Relaxed structures: Fm-3m Li2S(111) on P63/m Ca5P3O12F(11-20)

8 cells of Li2S(111) on 1 of Ca5P3O12F(11-20), with [1-21] along [0001]; the film is strained by +0.8% and −1.0% in the plane and +0.1% along its normal. The learned potential PET-MAD placed the film on the substrate, for up to three pairs of terminations. DFT then relaxed up to 6 Å on each side of the interface, with the rest of the substrate held and the rest of the film rigid, and the same atoms of each slab alone.

The interface (40 Ca, 8 F, 96 Li, 96 O, 24 P and 48 S atoms), relaxed in r2SCAN+rVV10:
312
Lattice="6.8595 0 0 0 16.1424 0 0 0 51.2" pbc="T T F"
O 1.608 7.064 6.672
F 5.157 16.054 7.224
Ca 0.272 5.38 7.423
Ca 0.194 10.875 7.356
O 1.571 12.488 7.603
O 2.693 2.258 7.803
O 0.263 3.023 7.83
O 1.627 9.355 7.788
P 1.679 7.835 7.98
Ca 4.992 1.927 8.158
O 5.145 11.889 8.233
Ca 5.108 14.261 8.427
P 1.65 3.094 8.545
O 5.214 5.466 8.6
O 1.976 4.596 8.659
O 0.422 7.361 8.824
O 2.879 7.522 8.895
P 1.681 13.288 8.889
O 2.904 14.223 8.898
O 0.433 14.187 9.072
Ca 1.7 0.15 9.355
Ca 5.044 7.872 9.491
O 6.422 10.185 9.484
P 5.138 11.068 9.553
O 3.991 10.072 9.691
O 6.323 0.701 9.8
O 3.85 0.718 9.934
O 1.571 2.513 9.989
O 4.938 3.361 10.035
P 5.157 4.889 10.015
O 1.762 12.383 10.157
Ca 1.783 9.987 10.374
Ca 1.785 6.074 10.488
P 5.128 0.262 10.652
O 6.467 5.174 10.793
O 4.038 5.598 10.815
O 5.167 12.024 10.762
O 5.116 14.877 10.839
O 1.719 15.146 11.379
Ca 3.377 2.641 11.641
Ca 6.834 2.762 11.626
F 1.757 8.082 11.643
Ca 0.017 13.444 11.61
F 5.291 8.092 11.687
Ca 3.42 13.42 11.653
O 5.183 1.012 11.989
O 1.743 4.167 12.415
O 0.485 10.831 12.409
O 2.962 10.846 12.424
O 1.715 1.277 12.523
Ca 5.145 10.078 12.73
P 1.715 15.9 12.727
Ca 5.145 6.124 12.834
O 5.145 3.774 12.985
P 1.715 11.287 13.217
O 1.715 12.829 13.251
O 5.145 13.509 13.306
O 0.478 15.449 13.518
O 2.952 15.449 13.518
P 1.715 5.098 13.638
O 0.478 6.008 13.633
O 2.952 6.008 13.633
Ca 1.715 8.131 13.924
Ca 5.145 16.082 14.018
O 3.907 2.063 14.309
O 6.382 2.063 14.309
P 5.145 2.974 14.303
O 3.907 8.765 14.423
O 6.382 8.765 14.423
O 1.715 10.704 14.635
O 5.145 11.384 14.69
P 5.145 12.926 14.724
O 1.715 4.298 14.956
Ca 1.715 1.947 15.107
P 5.145 8.314 15.214
Ca 1.715 14.135 15.211
O 5.145 6.794 15.418
O 5.145 3.91 15.518
O 3.907 13.386 15.51
O 6.382 13.386 15.51
O 1.715 7.086 16.034
F 1.715 0 16.3
F 5.145 0 16.3
Ca 3.434 5.381 16.3
Ca 6.855 5.381 16.3
Ca 0.005 10.762 16.3
Ca 3.425 10.762 16.3
O 5.145 9.056 16.566
O 0.478 2.757 17.091
O 2.952 2.757 17.091
O 1.715 12.232 17.083
O 1.715 9.348 17.183
Ca 5.145 2.007 17.39
P 1.715 7.828 17.387
Ca 5.145 14.195 17.494
O 5.145 11.845 17.645
P 1.715 3.216 17.877
O 1.715 4.758 17.911
O 5.145 5.438 17.966
O 0.478 7.378 18.177
O 2.952 7.378 18.177
P 1.715 13.169 18.297
O 0.478 14.079 18.292
O 2.952 14.079 18.292
Ca 1.715 0.06 18.583
Ca 5.145 8.011 18.677
O 3.907 10.134 18.968
O 6.382 10.134 18.968
P 5.145 11.045 18.963
O 3.907 0.693 19.083
O 6.382 0.693 19.083
O 1.715 2.633 19.295
O 5.145 3.313 19.35
P 5.145 4.855 19.384
O 1.715 12.369 19.616
Ca 1.715 10.018 19.767
P 5.145 0.243 19.874
Ca 1.715 6.064 19.871
O 5.13 14.859 20.073
O 3.91 5.316 20.178
O 6.386 5.33 20.171
O 5.127 11.97 20.188
O 1.503 15.16 20.655
Ca 3.464 2.723 20.945
F 1.7 8.061 20.948
F 4.996 8.111 20.928
Ca 0.033 2.678 20.975
Ca 6.786 13.416 20.961
Ca 3.383 13.466 20.999
O 5.161 0.981 21.235
O 0.489 10.76 21.715
O 1.821 1.285 21.796
O 1.772 4.206 21.76
O 2.954 10.894 21.871
Ca 5.158 10.145 22.045
P 1.741 15.901 21.983
Ca 5.212 6.162 22.158
O 5.183 3.789 22.278
O 3.047 15.325 22.546
P 1.642 11.272 22.596
O 5.029 13.414 22.636
O 1.539 12.81 22.654
P 1.826 5.066 23.034
O 3.007 6.063 23.026
O 0.588 15.591 22.957
O 0.561 5.957 23.12
Ca 1.727 8.141 23.154
O 6.319 8.542 23.356
Ca 5.095 16.081 23.364
O 6.467 2.067 23.547
P 5.246 3.006 23.617
O 3.997 2.118 23.7
O 3.902 8.761 23.825
O 1.611 10.608 23.989
P 5.08 13.034 24.139
O 5.555 11.565 24.233
Ca 1.754 1.871 24.321
O 1.917 4.199 24.3
P 5.251 8.263 24.431
Ca 1.664 14.219 24.536
O 5.244 6.76 24.729
O 5.392 3.988 24.782
O 3.668 13.036 24.803
O 5.973 14.106 24.794
Li 6.703 5.375 24.875
F 2.829 0.028 25.029
Li 0.042 10.572 25.28
Ca 3.548 10.588 25.341
O 5.522 9.123 25.663
Ca 3.558 5.219 25.779
Li 6.243 3.201 26.491
Li 6.311 15.015 26.53
Li 3.216 0.858 26.68
Li 6.418 7.312 26.773
Li 3.429 13.334 26.806
S 0.755 1.192 27.11
S 0.729 5.224 27.234
S 1.229 9.219 27.332
S 1.019 13.344 27.291
S 4.137 3.09 27.525
Li 5.713 9.488 27.546
S 4.264 7.129 27.722
S 4.35 15.251 27.717
S 4.283 11.33 27.774
Li 1.857 3.192 28.128
Li 1.968 7.043 28.19
Li 1.876 11.37 28.239
Li 5.431 1.141 28.291
Li 1.977 15.296 28.265
Li 5.344 5.128 28.402
Li 5.589 13.22 28.374
Li 3.341 9.2 28.529
Li 0.742 9.213 29.846
Li 0.829 1.178 29.909
Li 4.204 3.134 29.94
Li 0.818 5.198 29.907
Li 0.906 13.3 29.935
Li 4.308 7.144 30.049
Li 4.286 15.278 30.032
Li 4.299 11.306 30.091
S 1.933 3.184 30.722
S 1.95 7.226 30.727
S 1.953 11.231 30.743
S 5.418 1.171 30.782
S 5.412 5.153 30.811
S 5.362 9.227 30.766
S 5.457 13.275 30.826
S 1.96 15.308 30.758
Li 3.105 1.159 31.599
Li 6.535 3.177 31.599
Li 3.105 5.195 31.599
Li 6.535 7.213 31.599
Li 3.105 9.23 31.599
Li 6.535 11.248 31.599
Li 3.105 13.266 31.599
Li 6.535 15.284 31.599
Li 5.395 1.159 33.234
Li 1.966 3.176 33.234
Li 5.395 5.194 33.234
Li 1.966 7.212 33.234
Li 5.395 9.23 33.234
Li 1.966 11.248 33.234
Li 5.395 13.265 33.234
Li 1.966 15.283 33.234
S 3.107 1.159 34.053
S 6.536 3.177 34.053
S 3.107 5.194 34.053
S 6.536 7.212 34.053
S 3.107 9.23 34.053
S 6.536 11.248 34.053
S 3.107 13.266 34.053
S 6.536 15.283 34.053
Li 0.819 1.159 34.871
Li 4.248 3.177 34.871
Li 0.819 5.195 34.871
Li 4.248 7.213 34.871
Li 0.819 9.23 34.871
Li 4.248 11.248 34.871
Li 0.819 13.266 34.871
Li 4.248 15.284 34.871
Li 3.109 1.159 36.507
Li 6.539 3.176 36.507
Li 3.109 5.194 36.507
Li 6.539 7.212 36.507
Li 3.109 9.23 36.507
Li 6.539 11.248 36.507
Li 3.109 13.265 36.507
Li 6.539 15.283 36.507
S 0.82 1.159 37.325
S 4.25 3.177 37.325
S 0.82 5.194 37.325
S 4.25 7.212 37.325
S 0.82 9.23 37.325
S 4.25 11.248 37.325
S 0.82 13.266 37.325
S 4.25 15.283 37.325
Li 5.392 1.159 38.144
Li 1.962 3.177 38.144
Li 5.392 5.195 38.144
Li 1.962 7.213 38.144
Li 5.392 9.23 38.144
Li 1.962 11.248 38.144
Li 5.392 13.266 38.144
Li 1.962 15.284 38.144
Li 0.822 1.159 39.779
Li 4.252 3.176 39.779
Li 0.822 5.194 39.779
Li 4.252 7.212 39.779
Li 0.822 9.23 39.779
Li 4.252 11.248 39.779
Li 0.822 13.265 39.779
Li 4.252 15.283 39.779
S 5.393 1.159 40.58
S 1.963 3.176 40.58
S 5.393 5.194 40.58
S 1.963 7.212 40.58
S 5.393 9.23 40.58
S 1.963 11.248 40.58
S 5.393 13.265 40.58
S 1.963 15.283 40.58
Li 3.103 1.158 41.41
Li 6.533 3.176 41.41
Li 3.103 5.194 41.41
Li 6.533 7.211 41.41
Li 3.103 9.229 41.41
Li 6.533 11.247 41.41
Li 3.103 13.265 41.41
Li 6.533 15.283 41.41
Li 5.391 1.163 43.02
Li 1.961 3.181 43.02
Li 5.391 5.199 43.02
Li 1.961 7.217 43.02
Li 5.391 9.234 43.02
Li 1.961 11.252 43.02
Li 5.391 13.27 43.02
Li 1.961 15.288 43.02
S 3.109 1.16 43.876
S 6.538 3.178 43.876
S 3.109 5.196 43.876
S 6.538 7.214 43.876
S 3.109 9.232 43.876
S 6.538 11.249 43.876
S 3.109 13.267 43.876
S 6.538 15.285 43.876
Li 0.82 1.161 44.542
Li 4.25 3.179 44.542
Li 0.82 5.197 44.542
Li 4.25 7.215 44.542
Li 0.82 9.232 44.542
Li 4.25 11.25 44.542
Li 0.82 13.268 44.542
Li 4.25 15.286 44.542

The strained slab of Fm-3m Li2S(111) alone (96 Li and 48 S atoms), relaxed in r2SCAN+rVV10:
144
Lattice="6.8595 0 0 0 16.1424 0 0 0 30.72" pbc="T T F"
Li 3.066 1.169 6.515
Li 6.495 3.188 6.516
Li 3.064 5.204 6.512
Li 6.498 7.223 6.517
Li 3.068 9.24 6.514
Li 6.497 11.257 6.513
Li 3.067 13.275 6.517
Li 6.497 15.294 6.513
S 0.777 1.168 7.176
S 4.206 3.186 7.176
S 0.776 5.204 7.176
S 4.208 7.221 7.176
S 0.778 9.239 7.176
S 4.208 11.257 7.176
S 0.777 13.275 7.177
S 4.207 15.293 7.176
Li 5.351 1.167 8.023
Li 1.921 3.185 8.021
Li 5.347 5.207 8.02
Li 1.921 7.221 8.024
Li 5.348 9.24 8.024
Li 1.921 11.255 8.023
Li 5.353 13.274 8.021
Li 1.92 15.293 8.022
Li 0.784 1.167 9.634
Li 4.214 3.186 9.635
Li 0.785 5.204 9.634
Li 4.214 7.221 9.635
Li 0.784 9.239 9.636
Li 4.215 11.257 9.635
Li 0.784 13.274 9.636
Li 4.215 15.293 9.635
S 5.353 1.166 10.464
S 1.923 3.185 10.464
S 5.353 5.202 10.464
S 1.924 7.22 10.464
S 5.353 9.237 10.464
S 1.923 11.255 10.465
S 5.353 13.273 10.465
S 1.923 15.291 10.464
Li 3.06 1.166 11.265
Li 6.49 3.184 11.265
Li 3.06 5.201 11.265
Li 6.49 7.219 11.265
Li 3.06 9.237 11.265
Li 6.49 11.255 11.265
Li 3.06 13.273 11.265
Li 6.49 15.29 11.265
Li 5.351 1.165 12.9
Li 1.921 3.183 12.9
Li 5.351 5.2 12.9
Li 1.921 7.218 12.9
Li 5.351 9.236 12.9
Li 1.921 11.254 12.9
Li 5.351 13.272 12.9
Li 1.921 15.29 12.9
S 3.062 1.165 13.718
S 6.492 3.183 13.718
S 3.062 5.201 13.718
S 6.492 7.219 13.718
S 3.062 9.236 13.718
S 6.492 11.254 13.718
S 3.062 13.272 13.718
S 6.492 15.29 13.718
Li 0.774 1.166 14.537
Li 4.204 3.184 14.537
Li 0.774 5.201 14.537
Li 4.204 7.219 14.537
Li 0.774 9.237 14.537
Li 4.204 11.255 14.537
Li 0.774 13.273 14.537
Li 4.204 15.29 14.537
Li 3.064 1.165 16.172
Li 6.494 3.183 16.172
Li 3.064 5.2 16.172
Li 6.494 7.218 16.172
Li 3.064 9.236 16.172
Li 6.494 11.254 16.172
Li 3.064 13.272 16.172
Li 6.494 15.29 16.172
S 0.775 1.165 16.991
S 4.205 3.183 16.991
S 0.775 5.201 16.991
S 4.205 7.219 16.991
S 0.775 9.236 16.991
S 4.205 11.254 16.991
S 0.775 13.272 16.991
S 4.205 15.29 16.991
Li 5.347 1.166 17.81
Li 1.917 3.184 17.81
Li 5.347 5.201 17.81
Li 1.917 7.219 17.81
Li 5.347 9.237 17.81
Li 1.917 11.255 17.81
Li 5.347 13.273 17.81
Li 1.917 15.29 17.81
Li 0.778 1.165 19.445
Li 4.207 3.183 19.445
Li 0.778 5.2 19.445
Li 4.207 7.218 19.445
Li 0.778 9.236 19.445
Li 4.207 11.254 19.445
Li 0.778 13.272 19.445
Li 4.207 15.29 19.445
S 5.348 1.165 20.246
S 1.918 3.183 20.246
S 5.348 5.201 20.246
S 1.918 7.218 20.246
S 5.348 9.236 20.246
S 1.918 11.254 20.246
S 5.348 13.272 20.246
S 1.918 15.29 20.246
Li 3.059 1.164 21.075
Li 6.488 3.182 21.075
Li 3.059 5.2 21.075
Li 6.488 7.218 21.075
Li 3.059 9.236 21.075
Li 6.488 11.253 21.075
Li 3.059 13.271 21.075
Li 6.488 15.289 21.075
Li 5.346 1.17 22.686
Li 1.917 3.187 22.686
Li 5.346 5.205 22.686
Li 1.917 7.223 22.686
Li 5.346 9.241 22.686
Li 1.917 11.259 22.686
Li 5.346 13.276 22.686
Li 1.917 15.294 22.686
S 3.064 1.167 23.541
S 6.494 3.184 23.541
S 3.064 5.202 23.541
S 6.494 7.22 23.541
S 3.064 9.238 23.541
S 6.494 11.256 23.541
S 3.064 13.274 23.541
S 6.494 15.291 23.541
Li 0.775 1.168 24.208
Li 4.205 3.185 24.208
Li 0.775 5.203 24.208
Li 4.205 7.221 24.208
Li 0.775 9.239 24.208
Li 4.205 11.257 24.208
Li 0.775 13.274 24.208
Li 4.205 15.292 24.208
